Relaxed structures from a DFT study of one Cr atom on free-standing monolayer 1H-MoS2 with one S vacancy in the upper face

They can include metastable forms and reference structures, such as a clean host or a free molecule. Learned potentials proposed many of the starting structures, and made any amorphous part.

A slab (CrMo27S53, net moment 2 μB), relaxed in r2SCAN+rVV10:
81
Lattice="14.2758 8.2421 0 -14.2758 8.2421 0 0 0 17" pbc="T T F"
S -0.001 0.023 6.68
S -1.596 2.797 6.726
S 1.594 2.798 6.725
S -11.052 8.241 6.707
S 11.05 8.241 6.707
S -4.764 2.77 6.793
S 4.762 2.77 6.793
S -9.501 5.498 6.787
S -6.334 5.512 6.808
S -3.173 5.515 6.809
S -0.001 5.529 6.797
S 3.171 5.515 6.809
S 6.332 5.512 6.808
S 9.499 5.498 6.787
S -7.912 8.258 6.797
S -4.748 8.261 6.822
S -1.584 8.268 6.824
S 1.582 8.268 6.824
S 4.746 8.261 6.822
S 7.91 8.258 6.797
S -6.343 11.002 6.809
S -3.163 11.01 6.816
S -0.001 11.012 6.819
S 3.161 11.01 6.816
S 6.341 11.002 6.81
S -1.572 13.752 6.758
S 1.57 13.752 6.758
Mo -12.664 9.149 8.198
Mo 12.661 9.148 8.199
Mo -3.165 3.665 8.343
Mo -0.001 3.658 8.307
Mo 3.163 3.665 8.343
Mo -11.112 6.439 8.305
Mo 11.11 6.439 8.305
Mo -9.521 9.168 8.331
Mo 9.519 9.168 8.331
Mo -0.001 14.742 8.278
Mo -6.344 3.678 8.361
Mo 6.342 3.678 8.361
Mo -7.929 6.428 8.354
Mo -4.753 6.424 8.373
Mo -1.586 6.424 8.368
Mo 1.583 6.424 8.368
Mo 4.751 6.424 8.373
Mo 7.927 6.428 8.354
Mo -6.343 9.174 8.369
Mo -3.167 9.183 8.38
Mo -0.001 9.184 8.382
Mo 3.165 9.183 8.38
Mo 6.341 9.174 8.369
Mo -4.757 11.925 8.362
Mo -1.577 11.949 8.363
Mo 1.575 11.949 8.363
Mo 4.755 11.925 8.362
S -11.176 8.254 9.85
S -4.748 2.749 9.9
S -1.538 2.655 9.853
S 1.536 2.655 9.853
S 4.746 2.749 9.9
S -9.539 5.529 9.893
S -6.349 5.509 9.919
S -3.163 5.486 9.919
S -0.001 5.472 9.899
S 3.16 5.486 9.918
S 6.347 5.509 9.919
S 9.537 5.529 9.893
S -7.949 8.258 9.909
S -4.758 8.259 9.93
S -1.585 8.255 9.934
S 1.583 8.255 9.934
S 4.755 8.259 9.93
S 7.947 8.258 9.909
S 11.173 8.254 9.85
S -6.346 11.01 9.921
S -3.164 11.032 9.925
S -0.001 11.033 9.928
S 3.162 11.032 9.925
S 6.344 11.01 9.921
S -1.554 13.856 9.873
S 1.552 13.856 9.873
Cr 0.001 0.365 10.32

A slab (CrMo27S53, net moment 2 μB), relaxed in r2SCAN+rVV10:
81
Lattice="14.2758 8.2421 0 -14.2758 8.2421 0 0 0 17" pbc="T T F"
Cr -1.631 0.945 6.169
S 1.614 2.738 7.64
S -1.593 2.856 7.57
S 11.026 8.192 7.58
S -11.097 8.259 7.646
S -1.587 13.701 7.625
S 1.601 13.695 7.619
S 0.038 16.447 7.555
S -4.777 2.759 7.668
S -9.508 5.49 7.684
S -6.35 5.506 7.701
S -3.187 5.531 7.687
S 0.016 5.533 7.679
S 3.181 5.495 7.708
S 6.339 5.487 7.717
S -7.936 8.248 7.71
S 1.595 8.248 7.711
S 4.756 8.235 7.718
S 7.906 8.234 7.691
S -4.768 8.252 7.718
S -1.589 8.252 7.707
S -9.511 10.989 7.709
S -6.355 10.981 7.719
S -3.179 10.978 7.702
S 0.004 10.975 7.694
S 3.178 10.976 7.7
S 6.338 10.984 7.7
S -4.777 13.708 7.686
Mo -1.558 0.954 9.066
Mo 0.036 14.657 9.112
Mo 3.164 3.647 9.246
Mo -6.345 3.665 9.244
Mo -3.175 3.67 9.207
Mo 0.015 3.658 9.185
Mo -1.585 6.411 9.247
Mo -12.741 9.121 9.151
Mo 9.522 9.164 9.207
Mo -1.577 11.91 9.232
Mo 1.588 11.912 9.237
Mo -3.148 14.636 9.191
Mo 3.148 14.66 9.202
Mo -7.941 6.412 9.256
Mo -4.763 6.415 9.262
Mo 1.591 6.412 9.258
Mo 4.758 6.404 9.275
Mo 7.938 6.408 9.255
Mo -9.54 9.155 9.253
Mo -6.357 9.156 9.277
Mo -3.173 9.161 9.27
Mo 0.003 9.159 9.262
Mo 3.175 9.16 9.272
Mo 6.347 9.156 9.263
Mo -7.936 11.9 9.275
Mo -4.759 11.9 9.262
Mo 4.755 11.907 9.252
S -1.541 2.68 10.709
S 11.22 8.259 10.687
S -1.522 13.812 10.735
S -4.737 2.738 10.777
S 1.524 2.664 10.751
S 4.735 2.735 10.819
S -6.352 5.489 10.812
S -3.165 5.473 10.798
S 0.002 5.462 10.784
S 3.16 5.472 10.819
S 6.356 5.496 10.826
S -11.213 8.23 10.762
S -7.962 8.236 10.821
S -4.761 8.241 10.828
S -1.583 8.235 10.817
S 1.586 8.24 10.823
S 4.764 8.242 10.828
S 7.967 8.249 10.8
S -6.344 10.991 10.831
S -3.156 11.008 10.814
S 0.002 11.008 10.802
S 3.165 11.009 10.814
S 6.348 10.996 10.81
S -4.719 13.753 10.791
S 1.548 13.81 10.757
S 4.724 13.753 10.79

A slab (CrMo27S53, net moment 4 μB), relaxed in r2SCAN+rVV10:
81
Lattice="14.2758 8.2421 0 -14.2758 8.2421 0 0 0 17" pbc="T T F"
Cr -0.012 1.836 6.166
S -1.655 2.81 7.571
S 1.644 2.751 7.608
S -11.097 8.246 7.631
S 11.069 8.226 7.614
S -1.596 13.7 7.636
S 1.604 13.681 7.615
S -0.018 16.418 7.558
S -6.352 5.504 7.708
S -3.198 5.53 7.69
S 0.002 5.53 7.663
S 3.192 5.506 7.7
S 6.349 5.493 7.719
S -7.935 8.249 7.709
S 1.594 8.248 7.705
S 4.766 8.239 7.719
S 7.924 8.238 7.701
S -4.771 8.255 7.721
S -1.595 8.256 7.705
S -9.494 10.992 7.705
S -6.345 10.989 7.721
S -3.179 10.983 7.707
S 0 10.975 7.696
S 3.182 10.971 7.701
S 6.343 10.983 7.708
S 9.486 10.998 7.684
S -4.766 13.726 7.695
S 4.773 13.725 7.685
Mo -1.57 0.945 9.076
Mo -12.743 9.103 9.13
Mo 0.047 14.642 9.115
Mo -3.189 3.676 9.219
Mo -0.006 3.654 9.164
Mo 3.181 3.658 9.237
Mo -1.591 6.411 9.241
Mo 1.589 6.405 9.246
Mo -9.546 9.156 9.245
Mo 9.534 9.16 9.225
Mo -1.579 11.909 9.24
Mo 1.591 11.905 9.238
Mo -3.147 14.66 9.205
Mo 3.15 14.654 9.196
Mo -6.351 3.667 9.258
Mo -7.943 6.414 9.259
Mo -4.768 6.419 9.267
Mo 4.762 6.407 9.273
Mo 7.942 6.412 9.263
Mo -6.358 9.162 9.279
Mo -3.176 9.163 9.272
Mo 0.002 9.156 9.26
Mo 3.176 9.155 9.27
Mo 6.353 9.156 9.271
Mo -7.929 11.904 9.275
Mo -4.754 11.909 9.268
Mo 4.755 11.903 9.256
S -1.545 2.691 10.713
S 1.522 2.662 10.713
S -11.226 8.228 10.75
S 11.223 8.266 10.72
S -1.516 13.812 10.74
S -4.741 2.743 10.793
S 4.736 2.738 10.814
S -0.002 5.449 10.766
S -6.357 5.497 10.82
S -3.168 5.481 10.803
S 3.16 5.473 10.812
S 6.356 5.498 10.829
S 9.559 5.518 10.799
S -7.969 8.243 10.819
S -4.765 8.246 10.831
S -1.583 8.232 10.815
S 1.584 8.229 10.816
S 4.765 8.241 10.83
S 7.968 8.249 10.812
S -6.342 10.996 10.834
S -3.156 11.008 10.821
S 0.004 11.002 10.804
S 3.165 11.001 10.815
S 6.343 10.995 10.82
S 1.557 13.8 10.759
S 4.722 13.753 10.79

A slab (CrMo27S53, net moment 2 μB), relaxed in r2SCAN+rVV10:
81
Lattice="14.2758 8.2421 0 -14.2758 8.2421 0 0 0 17" pbc="T T F"
S -1.595 3.041 6.763
S 1.836 13.583 6.762
S 1.582 2.714 6.98
S 4.729 2.731 7.038
S -4.775 2.759 6.967
S 9.381 5.417 6.969
S -9.427 5.464 6.957
S -6.332 5.511 6.985
S 3.164 5.466 7.016
S 6.304 5.461 7.043
S -3.208 5.611 6.954
S 0.018 5.589 6.957
S 1.606 8.246 6.985
S 4.786 8.19 7.01
S 7.935 8.218 7.02
S 11.092 8.211 7.023
S 14.24 8.222 6.996
S -11.134 8.256 6.98
S -7.96 8.25 7.016
S -4.791 8.292 7.01
S -1.605 8.29 6.986
S 3.255 10.901 6.954
S -6.394 10.972 7.043
S -3.192 11.006 7.02
S 0.001 10.97 6.967
S 6.377 10.95 6.986
S -1.619 13.743 7.022
Mo -1.659 1.365 8.366
Mo 0.352 14.365 8.365
Mo 1.502 0.868 8.518
Mo -6.333 3.669 8.536
Mo -0.019 3.741 8.473
Mo -3.2 3.775 8.482
Mo -7.911 6.402 8.548
Mo 1.588 6.433 8.548
Mo -4.772 6.459 8.548
Mo -1.595 6.461 8.525
Mo 3.207 9.123 8.548
Mo 0.011 9.165 8.536
Mo 9.514 9.18 8.545
Mo 1.669 11.827 8.481
Mo -1.569 11.892 8.544
Mo 4.797 11.873 8.525
Mo 3.229 14.598 8.473
Mo 3.127 3.635 8.576
Mo 6.302 3.639 8.606
Mo 10.829 6.253 8.598
Mo 4.733 6.38 8.588
Mo 7.887 6.381 8.6
Cr 12.833 7.409 8.603
Mo -9.565 9.133 8.576
Mo 6.359 9.132 8.568
Mo -6.384 9.151 8.587
Mo -3.189 9.184 8.568
Mo -4.807 11.883 8.6
S 1.471 2.681 10.071
S 4.697 2.712 10.145
S -4.734 2.784 10.077
S -1.594 2.905 10.082
S -6.333 5.496 10.105
S -0.007 5.531 10.075
S 3.125 5.471 10.131
S -3.182 5.555 10.085
S -11.219 8.176 10.071
S -7.975 8.214 10.131
S 4.768 8.221 10.13
S -4.772 8.262 10.13
S -1.58 8.265 10.101
S 1.593 8.252 10.105
S 7.959 8.254 10.128
S 11.247 8.302 10.052
S -3.149 11.009 10.128
S 0.044 10.993 10.077
S 3.219 10.952 10.085
S 6.367 10.984 10.101
S 1.719 13.652 10.082
S 4.786 13.714 10.075
S -1.463 13.832 10.052
S 9.393 5.424 10.238
S 6.293 5.475 10.16
S -6.388 10.955 10.16

A slab (CrMo27S53), relaxed in r2SCAN+rVV10:
81
Lattice="14.2758 8.2421 0 -14.2758 8.2421 0 0 0 17" pbc="T T F"
S -2.11 13.433 6.507
S 11.037 8.304 6.927
S -1.605 2.766 7.016
S 1.621 2.857 7.001
S 9.305 5.443 6.987
S -3.288 10.862 7.033
S 0.047 10.967 7.049
S -4.787 2.773 7.087
S -3.193 5.494 7.108
S -0.015 5.518 7.085
S 3.164 5.536 7.104
S 6.269 5.479 7.107
S -4.811 8.204 7.14
S -1.618 8.226 7.091
S -14.192 8.281 7.105
S 1.581 8.253 7.103
S 4.739 8.262 7.118
S 7.869 8.252 7.069
S -6.423 10.937 7.116
S 6.329 11.006 7.145
S -9.479 5.493 7.179
S -6.351 5.495 7.157
S -11.028 8.23 7.18
S -7.953 8.234 7.192
S -9.53 10.972 7.155
S 3.174 11.023 7.153
S 1.575 13.828 7.346
Cr -0.602 14.428 7.678
Mo 10.984 6.396 8.376
Mo 12.682 9.148 8.488
Mo -1.651 11.869 8.452
Mo 1.643 1.091 8.602
Mo -3.162 3.641 8.634
Mo -0.003 3.654 8.602
Mo 7.869 6.409 8.623
Mo 9.503 9.147 8.585
Mo -0.032 9.161 8.633
Mo -4.813 11.888 8.599
Mo 3.161 3.716 8.663
Mo 6.316 3.667 8.69
Mo -7.904 6.398 8.748
Mo -4.755 6.389 8.702
Mo -1.601 6.405 8.654
Mo 1.568 6.425 8.656
Mo 4.731 6.431 8.676
Mo -6.362 9.146 8.72
Mo -3.208 9.126 8.659
Mo 3.161 9.166 8.678
Mo 6.335 9.159 8.673
Mo 1.573 11.868 8.724
Mo 4.771 11.908 8.733
Mo 7.937 11.896 8.692
Mo -10.965 6.366 8.82
Mo -9.522 9.171 8.751
Mo 0.714 15.338 9.305
S -1.441 13.913 9.706
S 11.163 8.167 10.031
S -1.546 2.634 10.134
S 9.544 5.519 10.093
S -3.167 11.036 10.126
S 1.554 2.803 10.212
S -3.146 5.449 10.224
S -0.02 5.471 10.19
S 3.144 5.532 10.233
S 6.329 5.515 10.227
S -1.599 8.24 10.209
S 7.953 8.231 10.187
S 1.543 8.255 10.211
S 4.748 8.251 10.236
S 9.55 10.937 10.194
S -6.341 11.015 10.233
S -0.105 11.022 10.15
S 4.731 2.793 10.261
S -6.302 5.464 10.278
S -4.753 8.231 10.259
S -11.223 8.28 10.287
S -7.931 8.251 10.305
S 3.16 10.953 10.263
S 6.368 10.961 10.259
S -9.411 5.458 10.351
S 1.79 13.621 10.493

A slab (CrMo27S53, net moment 2 μB), relaxed in r2SCAN+rVV10:
81
Lattice="14.2758 8.2421 0 -14.2758 8.2421 0 0 0 17" pbc="T T F"
S -0.023 0.045 6.716
S -1.693 13.68 6.76
S -1.619 2.747 6.896
S 1.56 2.788 6.859
S -0.03 5.511 6.937
S 3.154 5.489 6.948
S 9.456 5.466 6.906
S -11.086 8.177 6.947
S 7.903 8.233 6.94
S 11.056 8.26 6.856
S 9.494 11 6.946
S 1.641 13.687 6.927
S -6.355 5.5 6.99
S -3.194 5.496 6.969
S 6.315 5.464 6.959
S -7.961 8.244 7.007
S -4.777 8.244 6.998
S -1.611 8.248 6.975
S 1.567 8.24 6.965
S 4.746 8.224 6.963
S -9.532 10.945 6.969
S -6.364 10.964 6.979
S -3.173 10.984 6.967
S 0.007 10.979 6.956
S 3.173 10.97 6.978
S 6.337 10.981 6.975
S 4.761 13.721 6.996
Cr -0.058 14.686 7.979
Mo 11.073 6.442 8.393
Mo -12.732 9.128 8.357
Mo 12.713 9.107 8.373
Mo -3.176 3.637 8.497
Mo -0.027 3.645 8.454
Mo 3.143 3.638 8.48
Mo -4.764 6.405 8.546
Mo -1.602 6.405 8.519
Mo 1.562 6.397 8.506
Mo 4.738 6.388 8.516
Mo 7.914 6.396 8.494
Mo -9.576 9.138 8.549
Mo 3.164 9.133 8.524
Mo 6.337 9.139 8.518
Mo -3.18 9.168 8.54
Mo -0.018 9.159 8.527
Mo 9.511 9.154 8.473
Mo -7.954 11.884 8.528
Mo -4.766 11.912 8.507
Mo -1.55 11.95 8.476
Mo 1.576 11.879 8.532
Mo 4.758 11.886 8.541
Mo 7.926 11.896 8.529
Mo -7.94 6.403 8.553
Mo -6.364 9.154 8.557
Mo 3.17 14.604 8.567
S -1.398 14.006 9.817
S -1.547 2.635 10.004
S 1.515 2.666 9.974
S -0.018 5.454 10.048
S 9.548 5.524 10.021
S 11.17 8.235 9.978
Mo 0.54 15.597 10.024
S 4.707 2.743 10.076
S -6.343 5.479 10.1
S -3.166 5.457 10.079
S 3.139 5.458 10.057
S 6.335 5.484 10.069
S -11.295 8.196 10.12
S -7.971 8.242 10.107
S -4.761 8.245 10.104
S -1.597 8.236 10.087
S 1.567 8.22 10.074
S 4.753 8.214 10.076
S 7.946 8.225 10.053
S 3.167 10.946 10.084
S -6.348 11.003 10.088
S -0.023 11.009 10.074
S 6.349 10.962 10.087
S 9.528 10.96 10.06
S -3.142 11.051 10.052
S 4.781 13.713 10.106
S 1.764 13.602 10.284

A slab (CrMo27S53), relaxed in r2SCAN+rVV10:
81
Lattice="14.2758 8.2421 0 -14.2758 8.2421 0 0 0 17" pbc="T T F"
S -2.048 13.544 6.715
S 2.047 13.543 6.714
S -0.002 0.005 7.028
S -0.001 10.966 7.007
Cr 0 14.175 7.024
S -1.617 2.759 7.077
S 1.615 2.759 7.076
S -9.404 5.495 7.119
S -3.18 5.493 7.147
S -0.001 5.485 7.121
S 3.178 5.493 7.147
S 9.402 5.495 7.12
S -1.603 8.219 7.108
S 1.601 8.219 7.108
S -11.062 8.279 7.066
S 11.06 8.28 7.067
S -3.257 10.915 7.081
S 3.255 10.915 7.081
S -6.379 10.977 7.149
S 6.377 10.976 7.149
S -4.766 2.76 7.153
S 4.764 2.759 7.152
S -6.32 5.49 7.167
S 6.318 5.49 7.167
S -7.913 8.246 7.154
S -4.778 8.22 7.157
S 4.776 8.22 7.157
S 7.911 8.246 7.154
Mo -1.627 11.912 8.52
Mo 1.625 11.912 8.52
Mo -0.001 3.619 8.643
Mo -11.074 6.421 8.585
Mo 11.072 6.421 8.585
Mo -12.684 9.144 8.587
Mo 12.682 9.145 8.588
Mo -0.001 9.167 8.621
Mo -6.337 3.661 8.722
Mo -3.164 3.657 8.693
Mo 3.162 3.657 8.693
Mo 6.335 3.662 8.722
Mo -7.9 6.416 8.715
Mo -4.747 6.403 8.724
Mo -1.582 6.403 8.684
Mo 1.58 6.403 8.684
Mo 4.745 6.403 8.724
Mo 7.898 6.416 8.715
Mo -3.177 9.146 8.68
Mo 3.175 9.145 8.68
Mo -9.519 9.162 8.689
Mo -6.347 9.158 8.72
Mo 6.345 9.158 8.72
Mo 9.517 9.162 8.689
Mo -4.779 11.899 8.672
Mo 4.777 11.899 8.672
Mo -0.001 15.053 8.997
S -0.001 11.067 10.084
S -1.542 2.663 10.202
S 1.54 2.662 10.202
S -9.541 5.511 10.208
S -0.001 5.453 10.22
S 9.539 5.511 10.208
S -11.175 8.216 10.178
S 11.173 8.216 10.179
S -1.558 8.261 10.218
S 1.556 8.26 10.218
S -3.129 11.021 10.18
S 3.127 11.021 10.18
S -1.612 13.765 10.155
S 1.611 13.766 10.155
S -4.738 2.739 10.263
S 4.736 2.739 10.263
S -6.333 5.492 10.286
S -3.142 5.483 10.263
S 3.14 5.482 10.263
S 6.332 5.492 10.286
S -7.946 8.249 10.272
S -4.742 8.249 10.269
S 4.74 8.249 10.269
S 7.944 8.249 10.272
S -6.334 10.997 10.267
S 6.332 10.997 10.267

A slab (CrMo27S53), relaxed in r2SCAN+rVV10:
81
Lattice="14.2758 8.2421 0 -14.2758 8.2421 0 0 0 17" pbc="T T F"
S 0.338 0.198 6.03
Cr 13.439 7.759 7.494
S 11.142 8.248 7.715
S -1.562 13.768 7.715
S 1.538 2.687 7.783
S 4.738 2.736 7.817
S -4.762 2.778 7.837
S -1.619 2.777 7.803
S -6.348 5.502 7.845
S -3.183 5.506 7.847
S -0.008 5.503 7.825
S 3.158 5.47 7.829
S 6.34 5.491 7.829
S 9.519 5.496 7.804
S -11.179 8.231 7.783
S -7.959 8.243 7.829
S -4.771 8.247 7.843
S -1.589 8.241 7.843
S 1.59 8.236 7.845
S 4.756 8.229 7.843
S 7.937 8.254 7.825
S -6.351 10.988 7.829
S -3.159 10.989 7.825
S 0.025 10.972 7.837
S 3.176 10.975 7.847
S 6.342 10.988 7.842
S 1.595 13.694 7.803
S 4.762 13.726 7.825
Mo 1.39 0.801 9.248
Mo -1.552 0.997 9.34
Mo 11.132 6.428 9.326
Mo 0.088 14.643 9.34
Mo -0.02 3.64 9.352
Mo 3.136 3.615 9.364
Mo -6.349 3.666 9.398
Mo -3.176 3.675 9.406
Mo 6.331 3.656 9.38
Mo -7.946 6.414 9.388
Mo -4.766 6.42 9.404
Mo -1.591 6.411 9.398
Mo 1.582 6.396 9.388
Mo 4.751 6.389 9.39
Mo 7.947 6.414 9.371
Mo 3.176 9.147 9.404
Mo -9.577 9.151 9.363
Mo -6.368 9.162 9.39
Mo -3.175 9.167 9.392
Mo 0 9.154 9.398
Mo 6.351 9.151 9.392
Mo 9.546 9.178 9.361
Mo -4.748 11.918 9.371
Mo -1.555 11.921 9.361
Mo 1.595 11.897 9.406
Mo 4.756 11.902 9.398
Mo 3.143 14.647 9.351
S 1.5 2.583 10.861
S 4.72 2.725 10.925
S 3.153 5.443 10.936
S -9.542 5.513 10.932
S 0.003 5.465 10.932
S 6.354 5.488 10.934
S 9.558 5.519 10.909
S -11.288 8.25 10.861
S 7.969 8.248 10.928
S -7.986 8.252 10.935
S 11.189 8.256 10.883
S -6.346 11.001 10.934
S -3.148 11.02 10.928
S -0.011 10.999 10.947
S 9.519 10.975 10.946
S -1.531 13.805 10.883
S -1.539 2.742 10.97
S -6.36 5.502 10.953
S -3.175 5.505 10.963
S -1.593 8.245 10.953
S 1.585 8.225 10.953
S 4.767 8.22 10.951
S -4.774 8.261 10.951
S 3.179 10.982 10.963
S 6.344 10.983 10.953
S 1.606 13.781 10.97

A slab (CrMo27S53, net moment 2 μB), relaxed in r2SCAN+rVV10:
81
Lattice="14.2758 8.2421 0 -14.2758 8.2421 0 0 0 17" pbc="T T F"
S -1.594 2.806 6.706
S 11.072 8.235 6.724
S 14.274 8.241 6.678
S -1.606 13.715 6.726
S 1.631 13.702 6.707
S 1.598 2.737 6.758
S 4.757 2.747 6.82
S -4.763 2.751 6.793
S -9.493 5.489 6.787
S -6.339 5.502 6.81
S -3.178 5.516 6.798
S 0.007 5.519 6.788
S 3.178 5.486 6.817
S 6.342 5.49 6.824
S 9.506 5.488 6.798
S 1.594 8.244 6.811
S 4.765 8.233 6.823
S 7.931 8.242 6.81
S -11.106 8.259 6.758
S -7.936 8.252 6.817
S -4.763 8.254 6.823
S -1.589 8.255 6.81
S -6.35 10.99 6.825
S -3.172 10.991 6.811
S 0.001 10.985 6.794
S 3.187 10.974 6.798
S 6.353 10.982 6.809
Mo -1.575 0.955 8.196
Mo 0.042 14.646 8.199
Mo -3.163 3.666 8.332
Mo -0.003 3.653 8.305
Mo 11.126 6.424 8.307
Mo -12.749 9.122 8.278
Mo 9.538 9.161 8.343
Mo -1.573 11.923 8.344
Mo 1.594 11.913 8.332
Mo 3.162 14.655 8.305
Mo 3.157 3.643 8.363
Mo -6.339 3.665 8.361
Mo 6.34 3.661 8.383
Mo -7.931 6.414 8.362
Mo -4.756 6.416 8.37
Mo -1.585 6.415 8.355
Mo 1.588 6.409 8.363
Mo 4.758 6.403 8.381
Mo 7.939 6.413 8.368
Mo -9.542 9.156 8.363
Mo -6.352 9.162 8.381
Mo -3.169 9.168 8.375
Mo 0.004 9.163 8.362
Mo 3.178 9.158 8.37
Mo 6.354 9.156 8.374
Mo -4.753 11.911 8.369
Mo 4.763 11.905 8.354
S -1.542 2.69 9.849
S -4.737 2.747 9.9
S 1.517 2.668 9.873
S 4.739 2.736 9.928
S -9.54 5.507 9.893
S -6.345 5.496 9.921
S -3.16 5.483 9.91
S -0.001 5.469 9.894
S 3.158 5.475 9.926
S 6.353 5.497 9.934
S 9.556 5.518 9.9
S -11.205 8.221 9.873
S -7.955 8.24 9.925
S -4.757 8.247 9.931
S -1.579 8.243 9.921
S 1.587 8.242 9.922
S 4.763 8.242 9.931
S 7.963 8.248 9.919
S 11.227 8.257 9.853
S -6.339 10.996 9.935
S -3.152 11.015 9.92
S 0.01 11.01 9.902
S 3.168 11.007 9.91
S 6.349 10.996 9.92
S -1.511 13.839 9.854
S 1.559 13.804 9.851
Cr 13.968 8.074 10.322

A slab (CrMo27S53, net moment 4 μB), relaxed in r2SCAN+rVV10:
81
Lattice="14.2758 8.2421 0 -14.2758 8.2421 0 0 0 17" pbc="T T F"
S -1.59 3.035 6.762
S 1.841 13.577 6.763
S 1.588 2.708 6.979
S -4.77 2.752 6.966
S -9.422 5.458 6.956
S -6.327 5.505 6.984
S 3.17 5.46 7.015
S 6.31 5.455 7.043
S -3.202 5.605 6.953
S 0.024 5.583 6.956
S -11.128 8.25 6.98
S -7.955 8.244 7.015
S 1.611 8.24 6.984
S 4.791 8.184 7.009
S 7.94 8.211 7.02
S 11.098 8.205 7.023
S -4.785 8.287 7.01
S -1.599 8.284 6.985
S 3.26 10.896 6.953
S 6.382 10.944 6.985
S -9.541 10.967 7.038
S -6.388 10.966 7.043
S -3.186 11 7.02
S 0.006 10.964 6.967
S -4.889 13.653 6.97
S -1.614 13.737 7.024
S -0.03 16.458 6.997
Mo -1.655 1.359 8.366
Mo 0.357 14.36 8.367
Mo -6.328 3.664 8.535
Mo -0.014 3.734 8.473
Mo -3.194 3.769 8.48
Mo -7.906 6.396 8.547
Mo 1.594 6.427 8.547
Mo -4.767 6.453 8.547
Mo -1.59 6.455 8.524
Mo -12.767 9.104 8.518
Mo 3.212 9.117 8.548
Mo 0.016 9.159 8.535
Mo 9.519 9.174 8.544
Mo 1.674 11.82 8.482
Mo -1.564 11.886 8.545
Mo 4.803 11.867 8.524
Mo 3.235 14.592 8.473
Mo 3.132 3.629 8.575
Mo 4.738 6.374 8.587
Mo 7.893 6.375 8.6
Mo -9.559 9.127 8.575
Mo -6.378 9.145 8.587
Mo 6.364 9.126 8.567
Mo -3.183 9.177 8.567
Mo -7.968 11.875 8.606
Mo -4.801 11.877 8.601
Mo -3.441 14.489 8.599
Cr -1.438 15.647 8.605
S 1.476 2.675 10.07
S -4.729 2.779 10.076
S -1.589 2.9 10.082
S -6.328 5.49 10.104
S -3.177 5.549 10.084
S -0.001 5.525 10.074
S 3.131 5.465 10.13
S -11.213 8.17 10.071
S -7.969 8.208 10.13
S 1.598 8.246 10.104
S 4.774 8.215 10.13
S 7.964 8.248 10.127
S -4.767 8.255 10.13
S -1.575 8.258 10.1
S 11.251 8.297 10.053
S -9.574 10.948 10.145
S 3.224 10.946 10.084
S -3.144 11.002 10.128
S 0.049 10.986 10.077
S 6.372 10.978 10.1
S 1.724 13.645 10.082
S 4.792 13.708 10.074
S -1.458 13.825 10.054
S 6.298 5.469 10.16
S -6.383 10.949 10.16
S -4.877 13.66 10.238

A slab (CrMo27S53, net moment 2 μB), relaxed in r2SCAN+rVV10:
81
Lattice="14.2758 8.2421 0 -14.2758 8.2421 0 0 0 17" pbc="T T F"
Cr -0.003 14.596 6.169
S -0.018 0.048 7.556
S 1.599 2.743 7.646
S -1.621 2.778 7.62
S -11.103 8.269 7.642
S 11.067 8.259 7.626
S -1.675 13.693 7.58
S 1.672 13.676 7.571
S -4.775 2.757 7.695
S 4.756 2.751 7.709
S -9.482 5.489 7.68
S -6.34 5.498 7.711
S -3.186 5.505 7.701
S -0.006 5.504 7.684
S 3.169 5.486 7.71
S 6.327 5.489 7.719
S 9.477 5.492 7.687
S -7.932 8.248 7.708
S -4.772 8.242 7.718
S -1.6 8.238 7.7
S 1.588 8.231 7.701
S 4.757 8.227 7.718
S 7.912 8.241 7.703
S -6.36 10.987 7.717
S -3.198 10.971 7.692
S -0.004 10.968 7.669
S 3.191 10.958 7.688
S 6.347 10.981 7.708
Mo -1.568 0.943 9.114
Mo 0.039 14.654 9.066
Mo 1.522 0.89 9.152
Mo -0.011 3.637 9.202
Mo -3.171 3.659 9.238
Mo -11.106 6.425 9.186
Mo 11.096 6.439 9.192
Mo -9.541 9.158 9.246
Mo -0.005 9.156 9.243
Mo 9.52 9.162 9.233
Mo -1.585 11.906 9.207
Mo 1.586 11.898 9.208
Mo 4.754 11.905 9.248
Mo 3.153 3.643 9.253
Mo -6.348 3.664 9.263
Mo 6.333 3.66 9.275
Mo -7.932 6.413 9.259
Mo -4.761 6.41 9.272
Mo -1.592 6.405 9.252
Mo 1.577 6.4 9.256
Mo 4.746 6.4 9.277
Mo 7.921 6.412 9.262
Mo -6.356 9.159 9.275
Mo -3.179 9.16 9.263
Mo 3.169 9.151 9.263
Mo 6.341 9.154 9.27
Mo -4.763 11.911 9.255
S 11.195 8.259 10.736
S -1.519 13.827 10.688
S 1.545 13.808 10.709
S -1.546 2.676 10.758
S 1.515 2.658 10.763
S 4.731 2.732 10.819
S -6.352 5.494 10.824
S -3.164 5.477 10.815
S -0.009 5.455 10.789
S 3.146 5.469 10.821
S 6.341 5.493 10.831
S 9.545 5.52 10.791
S -11.212 8.23 10.751
S -7.962 8.242 10.82
S -4.761 8.246 10.829
S -1.584 8.24 10.81
S 1.572 8.237 10.811
S 4.75 8.239 10.828
S 7.95 8.246 10.815
S -6.344 10.997 10.826
S -3.154 11.015 10.8
S -0.003 11.012 10.777
S 3.152 11.005 10.799
S 6.335 10.995 10.818
S 9.529 10.981 10.803
S 4.725 13.754 10.785
